Relaxed surfaces of BaMgPbAs2 (R-3m)

Miller indices refer to the conventional cell with roughly a = 4.4 Å, c = 51.6 Å. A slab's termination, or an adsorbate's site, needn't be the most stable one. Unless it was free, the lattice is the bulk crystal's, which may come from another functional.

A (0001) slab (4 As, 2 Ba, 2 Mg and 2 Pb atoms), relaxed in r2SCAN+rVV10:
10
Lattice="4.4255 0 0 -2.2127 3.8326 0 0 0 30.4132" pbc="T T F"
Pb 0 0 7.886
As 2.213 1.278 9.275
Ba 0 2.555 11.323
As 0 0 13.453
Mg 2.213 1.278 14.256
Mg 0 0 16.157
As 2.213 1.278 16.96
Ba 0 2.555 19.09
As 0 0 21.139
Pb 2.213 1.278 22.528
